Relaxed point defects in CaHfO3 (Pnma)

Each is one defect in a periodic cell, named by the atoms that it adds and removes. Nearby atoms may have rearranged, and its site needn't be the most stable one. Unless it was free, the lattice is the bulk crystal's, which may come from another functional.

One interstitial Cu atom (Ca16CuHf16O48, charge +3), loosely relaxed in r2SCAN:
81
Lattice="0 0 11.1098 -5.7347 -7.969 5.5549 5.7347 -7.969 5.5549" pbc="T T T"
O 0.171 -1.992 3.344
O 1.691 -4.445 3.906
O -1.12 -4.442 4.43
Ca 0.285 -6.052 5.492
Hf -2.759 -4.156 5.508
Hf 2.86 -7.948 5.617
Hf 2.818 -4.021 5.565
Ca -0.187 -1.996 5.666
O -3.042 -6.028 6.117
O 2.632 -5.97 6.138
O -4.547 -8.416 6.678
O 1.159 -8.392 6.692
O 1.182 -3.544 6.715
O -1.668 -8.43 7.186
O -1.671 -3.604 7.167
O 4.023 -8.318 7.279
O -0.224 -5.991 7.793
Ca 2.559 -9.96 8.232
Hf 0.011 -11.965 8.348
Ca -3.143 -9.962 8.256
Hf -5.704 -7.976 8.321
Hf 0.01 -7.961 8.347
Hf 0.035 -4.038 8.33
Ca -2.6 -5.959 8.43
Ca 3.151 -5.968 8.371
O 0.203 -9.963 8.858
O 0.008 -1.995 8.869
O 1.738 -12.406 9.43
O 1.74 -7.524 9.43
O -4.044 -7.508 9.461
O 1.691 -4.411 9.467
O -1.177 -12.306 10.011
O -1.175 -7.622 10.012
O 4.616 -7.51 9.985
O -1.22 -4.379 9.961
O -2.836 -9.962 10.557
O 2.714 -9.962 10.798
Ca 0.268 -13.966 11.001
Ca -0.663 -9.962 10.957
Ca 0.269 -5.961 11
Hf -2.917 -7.935 11.119
Hf 2.977 -7.799 11.064
Hf -2.873 -4.007 11.174
Ca -0.256 -1.992 11.217
O -3.102 -5.985 11.693
O 2.696 -5.927 11.672
O 1.173 -11.736 12.113
O 1.174 -8.184 12.114
Cu 1.5 -9.96 12.23
O 1.19 -3.536 12.236
O -4.553 -8.413 12.269
O 4.064 -8.359 12.72
O -1.682 -11.509 12.754
O -1.682 -8.413 12.754
O -1.71 -3.633 12.833
O -0.17 -13.933 13.301
O -0.17 -5.989 13.299
Ca -3.171 -9.961 13.772
Hf 0.003 -12.028 13.881
O 0.631 -9.96 13.851
Hf 0.003 -7.893 13.882
Ca -2.583 -5.991 13.927
Hf 0.03 -3.978 13.876
Ca 3.134 -5.994 13.985
Ca 3.299 -9.967 14.174
O 1.675 -12.353 15.047
O 1.672 -7.566 15.05
O -4.044 -7.548 15.021
O -1.138 -12.289 15.52
O -1.141 -7.628 15.518
O 4.515 -7.577 15.517
O -2.648 -9.962 16.055
O 3.1 -9.962 16.352
Ca 0.285 -13.868 16.603
Hf -2.863 -11.909 16.665
Hf -2.863 -8.016 16.664
Ca -0.301 -9.964 16.881
O 1.159 -11.535 17.802
O -1.668 -11.496 18.297
O -0.225 -13.935 18.902
Hf 0.032 -15.889 19.439

One interstitial Cu atom (Ca16CuHf16O48, charge -1), relaxed in r2SCAN:
81
Lattice="0 0 11.1098 -5.7347 -7.969 5.5549 5.7347 -7.969 5.5549" pbc="T T T"
O 0.157 -1.992 3.113
O 1.617 -4.337 3.964
O -1.219 -4.469 4.418
Ca 0.647 -1.991 5.281
Ca 0.283 -5.976 5.502
Hf -2.882 -4.021 5.586
O -3.134 -6.004 6.077
O 2.684 -5.996 6.105
O -4.582 -8.357 6.67
O 1.139 -8.373 6.665
O 1.313 -3.637 6.747
Cu -1.376 -1.996 6.702
O -1.718 -8.363 7.209
O 3.967 -8.389 7.247
O -2.044 -3.885 7.472
O -0.189 -5.936 7.795
Ca -3.146 -9.962 8.162
Ca 2.553 -9.957 8.317
Hf -0.012 -7.933 8.302
Hf 5.681 -7.928 8.307
Hf -0.078 -3.785 8.261
Hf -0.084 -0.202 8.258
Ca -2.587 -5.956 8.365
Ca 3.063 -5.977 8.423
O 0.168 -9.963 8.859
O 0.424 -1.993 9.176
O 1.671 -4.395 9.443
O 1.674 -12.36 9.465
O -4.116 -7.612 9.518
O 1.678 -7.571 9.464
O -1.169 -12.427 9.968
O -1.164 -7.498 9.971
O 4.519 -7.485 9.974
O -1.161 -4.315 10.03
O -2.738 -9.961 10.531
O 3.005 -9.962 10.651
Ca 0.287 -14.033 10.936
Ca 0.289 -5.893 10.939
Hf -2.788 -12.022 11.122
Hf -2.788 -7.901 11.121
Hf 2.857 -7.935 11.144
Hf 2.83 -3.986 11.063
Ca -0.254 -9.96 11.168
Ca -0.318 -1.99 11.286
O 2.602 -5.951 11.629
O -3.05 -5.957 11.657
O 1.116 -11.514 12.224
O 1.116 -8.406 12.224
O 1.152 -3.597 12.225
O -4.421 -8.316 12.303
O -1.669 -11.487 12.734
O -1.67 -8.43 12.736
O -1.769 -3.561 12.802
O 3.686 -8.065 13.033
O -0.244 -13.943 13.261
O -0.244 -5.978 13.261
Ca -3.093 -9.96 13.849
Hf -0.031 -11.988 13.867
Ca 2.352 -9.964 13.925
Hf -0.029 -7.934 13.869
Ca 3.145 -5.992 13.917
Hf -0.056 -4.024 13.861
Ca -2.672 -5.982 13.975
O 0.118 -9.96 14.461
O 1.636 -12.394 15.038
O -4.064 -7.562 14.999
O 1.633 -7.522 15.042
O -1.21 -12.419 15.513
O -1.209 -7.503 15.515
O 4.577 -7.644 15.588
O -2.608 -9.962 16.145
O 2.995 -9.961 16.127
Ca 0.283 -13.942 16.613
Hf -2.903 -7.969 16.621
Hf 2.867 -11.948 16.657
Hf 2.867 -7.972 16.655
Ca -0.292 -9.962 16.759
O 1.136 -11.555 17.773
O -1.721 -11.565 18.319
O -0.19 -13.99 18.905
Hf -0.012 -11.991 19.412

One interstitial Cu atom (Ca16CuHf16O48, charge +2, atomic moments summing to 0.9 μB), relaxed in r2SCAN:
81
Lattice="0 0 11.1098 -5.7347 -7.969 5.5549 5.7347 -7.969 5.5549" pbc="T T T"
O 0.251 -1.969 3.321
O 1.711 -4.358 3.895
O -1.195 -4.276 4.391
Ca 0.328 -5.457 5.54
Cu 0.004 -7.961 5.559
Hf 2.955 -7.943 5.603
Ca -0.298 -1.971 5.592
O -3.084 -5.985 6.115
O 2.682 -5.951 6.12
O 1.159 -3.559 6.647
O -4.53 -8.403 6.689
O 1.29 -8.532 6.774
O -1.435 -8.387 6.952
O 4.063 -8.377 7.239
O -1.691 -3.632 7.22
O -0.142 -5.987 7.782
Ca -3.12 -9.976 8.247
Ca 2.62 -9.995 8.292
Hf 0.01 -11.972 8.372
Hf -5.704 -7.954 8.359
Hf 0.059 -7.968 8.42
Ca 3.158 -5.968 8.401
Ca -2.562 -5.901 8.392
Hf 0.017 -3.969 8.363
O 0.203 -9.974 8.912
O 0.222 -1.989 8.883
O -3.984 -7.516 9.408
O 1.719 -4.413 9.438
O 1.692 -12.396 9.474
O 1.732 -7.536 9.469
O -1.16 -12.396 10.007
O -1.157 -7.571 9.971
O 4.608 -7.568 10.032
O -1.145 -4.412 9.99
O -2.629 -9.949 10.534
O 3.04 -9.948 10.598
Ca 0.284 -13.944 11.038
Ca 0.274 -5.985 11.042
Hf 2.848 -11.954 11.118
Hf -2.804 -11.913 11.113
Hf -2.883 -7.963 11.087
Hf 2.898 -7.96 11.133
Hf -2.831 -3.971 11.102
Hf 2.822 -4.01 11.106
Ca -0.256 -9.94 11.183
Ca -0.268 -1.98 11.177
O -3.027 -5.975 11.625
O 2.648 -5.972 11.687
O 1.162 -11.513 12.23
O -4.596 -8.355 12.187
O 1.168 -8.345 12.249
O 1.177 -3.527 12.213
O -1.674 -3.526 12.745
O -1.702 -11.507 12.781
O -1.72 -8.384 12.755
O 3.994 -8.402 12.817
O -0.207 -13.936 13.333
O -0.187 -5.948 13.313
Ca -3.144 -9.956 13.821
Ca 2.58 -10.027 13.827
Hf -0.046 -7.957 13.802
Hf 0.006 -3.95 13.848
Hf 0 -11.959 13.854
Hf 5.718 -7.97 13.862
Ca -2.607 -5.934 13.929
Ca 3.135 -5.952 13.973
O 0.161 -9.937 14.434
O 1.704 -12.292 15.003
O -4.052 -7.548 14.985
O 1.441 -7.531 15.279
O -1.278 -7.391 15.449
O 4.544 -7.525 15.534
O -1.142 -12.366 15.571
O -2.662 -9.973 16.099
O 3.096 -9.939 16.105
Ca 0.313 -13.957 16.628
Hf -2.94 -7.983 16.62
Ca -0.302 -10.47 16.672
O 1.216 -11.643 17.834
O -1.69 -11.562 18.32
O -0.234 -13.954 18.901

One interstitial Cu atom (Ca40CuHf40O120, charge +1), loosely relaxed in r2SCAN:
201
Lattice="5.7347 7.969 -11.1098 5.7347 -7.969 -11.1098 -11.4694 7.969 -5.5549" pbc="T T T"
Ca 2.597 5.957 -25.064
Hf -0.002 7.965 -24.993
Hf 5.741 3.957 -24.945
O 0.217 5.975 -24.446
O 4.57 3.532 -23.314
O -1.159 8.382 -23.333
O 3.087 5.977 -22.776
Ca 6.028 1.97 -22.276
Hf 2.869 3.982 -22.222
Ca -0.292 5.992 -22.166
O 2.655 1.99 -21.667
O 8.406 1.986 -21.655
O -3.07 9.959 -21.669
O 1.168 4.432 -21.129
O 1.161 7.547 -21.111
O 9.768 -0.427 -20.554
O -1.698 4.431 -20.586
O -1.707 7.549 -20.557
O 4.028 4.4 -20.549
O -0.182 2.011 -20.017
O 5.525 1.989 -19.992
O -0.208 9.954 -20.02
Hf -0.003 4.013 -19.496
Ca -3.15 5.977 -19.515
Ca 2.585 5.979 -19.515
Hf 5.738 -0.002 -19.443
Ca -2.589 1.995 -19.377
Ca 3.15 2.01 -19.381
Ca 8.891 1.99 -19.367
Hf 5.745 3.98 -19.444
Hf 0 7.965 -19.448
Ca -2.59 9.945 -19.38
O 0.215 5.991 -18.899
O 1.783 0.351 -18.417
O 7.44 0.423 -18.33
O -4.039 3.554 -18.332
O 1.695 3.605 -18.323
O 7.441 3.557 -18.328
O -4.037 8.399 -18.327
O 1.7 8.4 -18.324
O -4.028 11.521 -18.335
O -1.244 0.567 -17.862
O 4.589 0.417 -17.764
O 4.587 3.549 -17.773
O -1.2 3.671 -17.833
O -1.167 8.387 -17.782
O -1.153 11.527 -17.776
O 8.803 -1.989 -17.234
O -2.691 5.987 -17.211
O 3.102 5.979 -17.232
Hf -2.925 -0.017 -16.652
Hf 2.894 0.011 -16.69
Hf 8.6 -0.004 -16.667
Ca -5.473 1.999 -16.737
Ca 6.038 1.984 -16.733
Ca 0.308 2.488 -16.673
Hf -2.901 3.994 -16.669
Hf 2.929 4.012 -16.672
Hf 8.599 3.983 -16.668
Hf -2.879 7.968 -16.665
Hf 2.88 7.965 -16.667
Ca -5.479 9.938 -16.734
Ca 0.3 9.917 -16.721
Hf -2.916 11.928 -16.66
Ca 5.462 -1.991 -16.59
Ca -0.304 6.002 -16.61
Ca 5.486 5.997 -16.596
Cu -0.106 -0.002 -16.547
O -3.091 1.995 -16.124
O 2.637 1.997 -16.138
O -3.092 9.958 -16.102
O 6.904 -3.563 -15.553
O -4.592 -0.433 -15.564
O 6.902 -0.421 -15.55
O 1.159 4.399 -15.565
O 6.898 4.405 -15.552
O -4.577 7.548 -15.554
O 1.165 7.546 -15.555
O -4.575 12.387 -15.555
O -4.578 4.418 -15.549
O 1.251 -0.553 -15.447
O 4.049 -3.56 -15.004
O 4.034 -0.409 -15.01
O -1.68 4.363 -15.023
O 4.033 4.416 -14.994
O -1.698 7.538 -15.008
O 4.035 7.534 -15.002
O -1.677 12.342 -15.017
O -1.75 -0.341 -14.94
O -5.934 1.988 -14.437
O -0.159 1.983 -14.424
O 5.525 1.995 -14.446
O -0.209 9.945 -14.43
O -5.937 9.961 -14.439
Ca 2.6 -2.01 -13.962
Ca -3.145 5.966 -13.965
Hf 5.739 -3.987 -13.889
Hf 5.733 -0.001 -13.89
Hf -5.733 3.984 -13.882
Hf 5.738 3.983 -13.887
Ca 2.589 5.986 -13.948
Hf -5.729 7.965 -13.887
Hf 0.002 7.965 -13.884
Hf -5.737 11.952 -13.884
Hf -0.009 -0.018 -13.788
Ca -2.572 1.982 -13.843
Ca 3.144 1.983 -13.827
Hf 0.007 3.992 -13.844
Ca -2.581 9.95 -13.815
O 0.187 -2.01 -13.288
O 5.939 -1.992 -13.337
O -5.521 5.975 -13.33
O 0.211 5.973 -13.323
O 5.947 5.972 -13.327
O -4.025 0.418 -12.776
O 1.7 0.432 -12.752
O -4.019 3.556 -12.783
O 1.72 3.564 -12.775
O -4.023 8.39 -12.78
O 1.708 8.381 -12.774
O -4.02 11.535 -12.785
O 1.701 -4.433 -12.742
O 4.567 -4.405 -12.227
O -1.148 0.431 -12.176
O 4.563 0.414 -12.229
O -6.893 3.563 -12.218
O -1.155 3.556 -12.213
O 4.576 3.562 -12.222
O -6.895 8.386 -12.225
O -1.16 8.382 -12.222
O 4.569 8.388 -12.224
O -6.896 11.531 -12.23
O 3.07 -1.996 -11.661
O -2.657 5.972 -11.671
O 3.072 5.974 -11.66
Ca -5.441 1.981 -11.204
Ca 0.301 2.004 -11.155
Ca -5.445 9.96 -11.204
Hf 2.873 -3.988 -11.098
Hf -2.876 -0.002 -11.099
Hf 2.871 -0.007 -11.098
Hf -2.863 3.981 -11.114
Hf 2.875 3.98 -11.106
Ca -6.027 5.976 -11.051
Hf -8.597 7.973 -11.11
Hf -2.86 7.965 -11.116
Hf 2.871 7.968 -11.107
Ca -0.29 -2.003 -10.994
Ca 5.448 -1.99 -11.042
Ca -0.287 5.984 -11.026
Ca 5.427 5.971 -11.04
O -8.803 9.966 -10.561
O -3.077 1.991 -10.548
O 2.671 1.991 -10.549
O 1.168 -3.566 -9.987
O 1.165 -0.422 -9.989
O -4.574 4.401 -10.017
O 1.16 4.399 -10.004
O -4.587 7.549 -10.03
O 1.164 7.549 -9.995
O -1.699 7.543 -9.451
O 4.034 -3.564 -9.439
O -1.708 -0.426 -9.438
O 4.035 -0.427 -9.443
O -7.45 4.401 -9.446
O -1.711 4.403 -9.44
O 4.036 4.411 -9.448
O -7.434 7.561 -9.445
O -0.211 1.99 -8.885
Ca 2.586 -1.992 -8.399
Hf -5.735 3.958 -8.396
Ca -8.875 5.984 -8.401
Ca -3.155 5.985 -8.387
Ca 2.581 5.975 -8.411
Hf -5.705 7.982 -8.379
Hf 0 0.001 -8.328
Ca -2.585 1.998 -8.257
Ca 3.155 1.987 -8.258
Hf 0.003 3.983 -8.338
O 0.207 -1.995 -7.781
O -5.565 5.973 -7.819
O 0.201 5.974 -7.78
O 1.703 0.422 -7.215
O -4.062 3.603 -7.189
O 1.705 3.561 -7.228
O -9.771 8.375 -7.217
O -1.156 0.42 -6.664
O -1.156 3.545 -6.674
O 3.07 -1.992 -6.105
O -8.359 5.972 -6.094
O -2.663 5.966 -6.097
Ca 0.293 1.986 -5.624
Hf -2.827 3.964 -5.551
Hf 2.864 3.988 -5.568
Ca -5.989 5.45 -5.601
O -3.048 1.976 -5.008
O 1.173 -0.416 -4.435
O -4.514 4.308 -4.37
O -0.205 1.987 -3.33
Hf -0.004 -0.004 -2.778
Ca -2.586 1.99 -2.704

One interstitial Cu atom (Ca40CuHf40O120, atomic moments summing to 0.6 μB), relaxed in r2SCAN:
201
Lattice="5.7347 7.969 -11.1098 5.7347 -7.969 -11.1098 -11.4694 7.969 -5.5549" pbc="T T T"
Ca 2.593 5.976 -25.076
Hf 0.003 7.961 -24.996
O 0.219 5.977 -24.422
O 4.582 3.557 -23.345
O -1.158 8.388 -23.33
O 3.066 5.977 -22.768
Ca 6.027 1.963 -22.326
Hf 2.876 3.967 -22.25
Hf -2.863 7.97 -22.225
Ca -0.272 5.977 -22.121
O 2.675 1.987 -21.667
O 8.401 1.995 -21.672
O -3.075 9.961 -21.662
O 1.166 4.351 -21.139
O 1.165 7.604 -21.14
O 9.769 -0.42 -20.553
O -1.723 4.393 -20.553
O 4.031 4.393 -20.566
O -1.724 7.561 -20.552
O -0.197 1.977 -20.022
O 5.534 1.99 -20.015
O -0.197 9.977 -20.022
Ca 2.614 5.977 -19.597
Hf -0.018 3.948 -19.485
Hf 5.756 3.981 -19.475
Ca -3.146 5.977 -19.502
Hf -0.018 8.006 -19.484
Hf 5.737 0.002 -19.438
Ca -2.586 1.987 -19.369
Ca 3.152 2.004 -19.384
Ca 8.877 1.979 -19.379
Ca -2.586 9.967 -19.369
O 0.198 5.977 -19.121
O 7.436 0.431 -18.321
O 1.709 0.452 -18.326
O -4.043 3.552 -18.32
O 1.668 3.642 -18.273
O 7.443 3.566 -18.338
O 1.668 8.312 -18.273
O -4.043 8.402 -18.32
O -4.015 11.535 -18.337
O -1.155 0.428 -17.775
O 4.582 0.428 -17.776
O -1.187 3.522 -17.804
O 4.605 3.542 -17.798
O -1.187 8.432 -17.803
O -1.156 11.526 -17.776
O 8.813 -1.992 -17.22
O -2.753 5.977 -17.172
O 3.014 5.977 -17.215
Ca 0.65 5.975 -16.954
Hf -2.864 -0.005 -16.664
Hf 2.88 -0.018 -16.676
Ca -5.464 1.992 -16.738
Ca 0.306 1.998 -16.733
Ca 6.046 1.976 -16.738
Hf -2.875 3.954 -16.668
Hf -2.875 7.999 -16.668
Ca -5.464 9.963 -16.738
Ca 0.306 9.957 -16.733
Hf -2.864 11.959 -16.665
Ca 5.468 -1.992 -16.592
Hf 2.974 3.918 -16.643
Ca 5.495 5.977 -16.595
Hf 2.973 8.035 -16.643
O -3.103 1.974 -16.126
O 2.712 1.971 -16.114
O -3.104 9.98 -16.126
O 6.901 -3.565 -15.553
O -4.569 -0.434 -15.552
O 1.171 -0.414 -15.566
O 6.9 -0.418 -15.554
O -4.619 4.385 -15.562
O 6.914 4.408 -15.552
O -4.62 7.57 -15.563
O -4.569 12.389 -15.551
O 1.304 4.336 -15.476
Cu -1.41 5.975 -15.538
O 1.303 7.615 -15.477
O 4.038 -3.543 -15.012
O -1.696 -0.424 -15.01
O 4.037 -0.441 -15.012
O 4.095 4.436 -15.022
O 4.094 7.519 -15.022
O -1.696 12.377 -15.011
O -1.941 4.2 -14.786
O -1.941 7.752 -14.786
O -5.954 1.982 -14.446
O -0.186 2.017 -14.441
O 5.53 1.993 -14.449
O -0.186 9.936 -14.442
O -5.954 9.972 -14.446
Ca 2.575 -1.992 -13.96
Hf 5.73 -3.984 -13.894
Hf 0.002 0.02 -13.904
Hf 5.73 0.001 -13.894
Hf -5.775 3.961 -13.904
Hf 5.761 3.981 -13.881
Hf -0.008 4.06 -13.907
Ca 2.644 5.978 -13.937
Hf -0.008 7.893 -13.907
Hf -5.774 7.992 -13.904
Hf 0.002 11.934 -13.904
Hf -5.732 11.962 -13.887
Ca -2.577 2.05 -13.833
Ca 3.136 1.998 -13.8
Ca -3.374 5.975 -13.798
Ca -2.577 9.904 -13.834
O 0.2 -1.992 -13.361
O 5.95 -1.992 -13.339
O -5.628 5.977 -13.337
O 5.955 5.977 -13.327
O 0.328 5.977 -13.185
O 1.707 -4.399 -12.787
O -4.021 0.445 -12.793
O 1.708 0.415 -12.787
O 1.686 3.55 -12.753
O 1.686 8.403 -12.754
O -4.021 11.509 -12.793
O -4.073 3.603 -12.74
O -4.073 8.352 -12.74
O 4.562 -4.411 -12.238
O -1.152 0.428 -12.234
O 4.563 0.428 -12.237
O -6.916 3.535 -12.231
O -1.141 3.596 -12.191
O 4.566 3.563 -12.238
O -6.916 8.419 -12.23
O -1.141 8.357 -12.191
O 4.567 8.391 -12.238
O -6.893 11.535 -12.22
O 3.081 -1.992 -11.676
O 3.101 5.977 -11.653
O -2.677 5.977 -11.62
Ca -5.437 2.005 -11.201
Ca 0.292 2.021 -11.215
Ca -5.436 9.949 -11.201
Hf 2.865 -3.983 -11.122
Ca -0.281 -1.992 -11.072
Hf -2.858 0.017 -11.14
Hf 2.865 -0.001 -11.122
Hf -8.594 3.981 -11.114
Hf -2.849 3.979 -11.099
Hf 2.861 3.987 -11.115
Hf -8.594 7.973 -11.114
Hf -2.85 7.975 -11.099
Hf 2.861 7.967 -11.115
Hf -8.597 11.953 -11.115
Ca 5.46 -1.992 -11.049
Ca -6.013 5.977 -11.028
Ca -0.286 5.978 -10.991
Ca 5.45 5.977 -11.038
O -3.06 1.997 -10.557
O 2.666 1.99 -10.561
O -8.809 9.962 -10.552
O 1.161 -3.55 -10.017
O 1.16 -0.433 -10.017
O -4.558 4.416 -9.975
O 1.18 4.412 -9.976
O -4.559 7.538 -9.976
O 1.18 7.543 -9.977
O -1.704 -0.407 -9.455
O -7.425 4.412 -9.451
O -7.426 7.543 -9.45
O 4.002 -3.57 -9.447
O 4.001 -0.414 -9.446
O -1.705 4.405 -9.424
O 4.035 4.405 -9.443
O -1.706 7.55 -9.424
O -0.2 1.995 -8.904
Ca 2.594 -1.992 -8.398
Hf 0.022 0.004 -8.364
Ca -8.874 5.977 -8.411
Ca -3.155 5.977 -8.429
Ca 2.586 5.977 -8.411
Ca -2.582 1.98 -8.274
Ca 3.142 2.006 -8.268
Hf -5.729 3.992 -8.326
Hf 0.003 3.983 -8.328
Hf -5.729 7.962 -8.326
O 0.197 -1.992 -7.789
O -5.518 5.977 -7.758
O 0.213 5.977 -7.775
O 1.708 0.419 -7.228
O -4.026 3.533 -7.216
O 1.701 3.554 -7.211
O -9.749 8.388 -7.227
O -1.13 0.442 -6.687
O -1.153 3.557 -6.667
O 3.072 -1.992 -6.106
O -8.388 5.977 -6.121
O -2.648 5.977 -6.14
Ca 0.31 2.009 -5.628
Hf -2.855 4.002 -5.567
Ca -6.021 5.977 -5.471
O -3.023 2.014 -5.004
O -4.564 4.399 -4.456
O 1.179 -0.423 -4.442
O -0.205 1.992 -3.339
Hf 0.027 0.004 -2.771
Ca -2.598 1.988 -2.69
